Relaxed structures: NiAl(110) on Ti-ended Ti2SC(0001) (211 MAX structure)

The metal film is strained to fit the substrate, and the learned potential PET-MAD placed it. DFT then relaxed the substrate's upper half and the film's two nearest planes, with the rest of the film rigid.

The substrate's slab alone (10 C, 10 S and 20 Ti atoms), relaxed in r2SCAN+rVV10:
40
Lattice="-4.7932 2.7673 0 -1.5977 -8.302 0 0 0 28.9807" pbc="T T F"
S -4.793 -4.612 5.5
S -1.598 -4.612 5.5
S -3.196 -1.845 5.5
S -4.793 0.923 5.5
S -1.598 0.923 5.5
Ti -1.599 -6.457 7.005
Ti -3.196 -3.69 7.005
Ti -4.794 -0.922 7.005
Ti -1.599 -0.922 7.005
Ti -3.196 1.845 7.005
C -3.196 -5.534 8.258
C -4.793 -2.767 8.258
C -1.598 -2.767 8.258
C -3.196 0 8.258
C 0 0 8.258
Ti -4.793 -4.612 9.351
Ti -1.598 -4.612 9.351
Ti -3.195 -1.845 9.351
Ti -4.793 0.923 9.351
Ti -1.598 0.922 9.351
S -1.598 -6.457 11.041
S -3.195 -3.69 11.041
S -4.793 -0.922 11.041
S -1.598 -0.922 11.041
S -3.195 1.845 11.041
Ti -4.793 -4.612 12.718
Ti -1.598 -4.612 12.718
Ti -3.195 -1.845 12.718
Ti -4.793 0.922 12.718
Ti -1.598 0.922 12.718
C -3.195 -5.535 13.901
C -4.793 -2.768 13.901
C -1.598 -2.768 13.901
C -3.195 0 13.901
C 0 0 13.901
Ti -1.598 -6.457 14.904
Ti -3.196 -3.69 14.904
Ti -4.794 -0.923 14.904
Ti -1.598 -0.923 14.904
Ti -3.196 1.845 14.904

The strained film alone (16 Al and 16 Ni atoms), relaxed in r2SCAN+rVV10:
32
Lattice="-4.7932 2.7673 0 -1.5977 -8.302 0 0 0 28.9807" pbc="T T F"
Al -1.728 -7.306 17.017
Al -4.125 -5.922 17.017
Al -2.128 -2.463 17.017
Al -4.524 -1.079 17.017
Ni -1.928 -4.885 17.235
Ni -4.324 -3.501 17.235
Ni -2.327 -0.042 17.235
Ni -4.724 1.342 17.235
Ni -2.927 -6.616 19.191
Ni -5.324 -5.232 19.191
Al -3.127 -4.194 19.174
Ni -0.93 -3.157 19.191
Al -5.523 -2.811 19.174
Ni -3.326 -1.773 19.191
Al -1.13 -0.735 19.174
Al -3.526 0.649 19.174
Al -1.729 -7.308 21.224
Al -4.125 -5.924 21.224
Ni -1.929 -4.887 21.224
Ni -4.325 -3.503 21.224
Al -2.128 -2.465 21.224
Al -4.525 -1.082 21.224
Ni -2.328 -0.044 21.224
Ni -4.725 1.34 21.224
Ni -2.927 -6.616 23.244
Ni -5.324 -5.233 23.244
Al -3.127 -4.195 23.244
Ni -0.93 -3.157 23.244
Al -5.523 -2.811 23.244
Ni -3.327 -1.773 23.244
Al -1.13 -0.736 23.244
Al -3.526 0.648 23.244
